Relaxed structures from a DFT study of the aqueous cleavage of the Ge-Si bond of Ge(OH)2F-SiH3 (a cluster model of SiGe) by HF; 3 further explicit waters

They can include metastable forms and fragments. Learned potentials proposed many of the starting structures.

The reactants' complex (2 F, 1 Ge, 12 H, 5 O and 1 Si atoms, singlet), relaxed in B3LYP-D4 in a continuum of water:
21
pbc="F F F"
O -0.156 0.75 1.135
Ge 1.436 0.653 0.353
O 1.418 -0.944 -0.486
F 2.59 0.364 1.693
Si 2.031 2.599 -0.909
F -1.871 -3.024 0.386
O -2.156 0.759 -0.798
O -0.879 -1.49 2.41
O -1.064 -1.644 -1.378
H -0.42 -0.084 1.623
H 2.173 -1.077 -1.084
H 2.054 3.737 0.035
H 3.362 2.339 -1.5
H 0.987 2.757 -1.945
H -1.523 -2.423 -0.413
H -1.487 0.896 -0.087
H -1.987 1.464 -1.443
H -1.564 -1.334 3.078
H -1.293 -2.088 1.748
H -1.527 -0.767 -1.278
H -0.124 -1.443 -1.139

The products' complex (2 F, 1 Ge, 12 H, 5 O and 1 Si atoms, singlet), relaxed in B3LYP-D4 in a continuum of water:
21
pbc="F F F"
O 2.265 0.605 -0.915
Ge 0.552 0.079 -0.901
O -0.444 0.235 0.621
F 1.033 -1.649 -0.407
Si 2.72 -0.288 2.917
F 0.029 1.77 -1.357
O -0.284 -0.543 -2.381
O -2.884 0.211 -2.284
O -2.873 0.769 0.139
H 2.84 -0.142 -0.683
H -2.939 0.545 -0.905
H 3.409 -0.462 4.221
H 3.589 -0.798 1.829
H 1.445 -1.046 2.929
H -0.184 -1.507 -2.439
H -1.886 0.578 0.403
H -0.367 -0.569 1.162
H 2.439 1.151 2.696
H -3.466 -0.539 -2.486
H -3.039 1.72 0.262
H -1.954 -0.118 -2.419

An intermediate (2 F, 1 Ge, 12 H, 5 O and 1 Si atoms, singlet), relaxed in B3LYP-D4 in a continuum of water:
21
pbc="F F F"
O 0.545 0.188 1.446
Ge -0.332 -1.122 0.5
O 0.497 -1.481 -1.085
F -1.262 0.283 -0.408
Si -2.315 -2.198 1.285
F 0.768 -2.425 1.363
O -0.725 2.856 -0.775
O 2.163 0.476 -1.957
O 1.58 2.019 -0.009
H 1.169 -0.226 2.065
H 1.06 -2.265 -0.972
H -2.309 -3.589 0.771
H -3.529 -1.486 0.822
H -2.263 -2.21 2.767
H -1.201 3.416 -0.141
H -1.075 1.941 -0.64
H 0.727 2.5 -0.306
H 1.858 0.813 -2.814
H 1.539 -0.262 -1.721
H 1.877 1.469 -0.833
H 1.228 1.304 0.644

An intermediate (2 F, 1 Ge, 12 H, 5 O and 1 Si atoms, singlet), relaxed in B3LYP-D4 in a continuum of water:
21
pbc="F F F"
O -0.934 0.314 0.932
Ge 1.057 0.88 0.667
O 1.412 -0.881 0.442
F 0.965 1.26 2.415
Si 0.514 2.48 -1.027
F 2.874 1.31 0.672
O -1.198 -1.543 2.837
O -1.989 -0.607 -1.315
O 0.339 -1.883 -1.9
H -1.058 -0.39 1.631
H 2.374 -1.013 0.41
H 1.301 2.103 -2.225
H -0.937 2.456 -1.312
H 0.939 3.804 -0.516
H -2.048 -2.011 2.813
H -0.533 -2.238 2.703
H -1.183 -1.066 -1.666
H -1.373 -0.027 0.094
H -2.161 0.119 -1.934
H 0.788 -1.55 -1.086
H 0.849 -1.517 -2.638
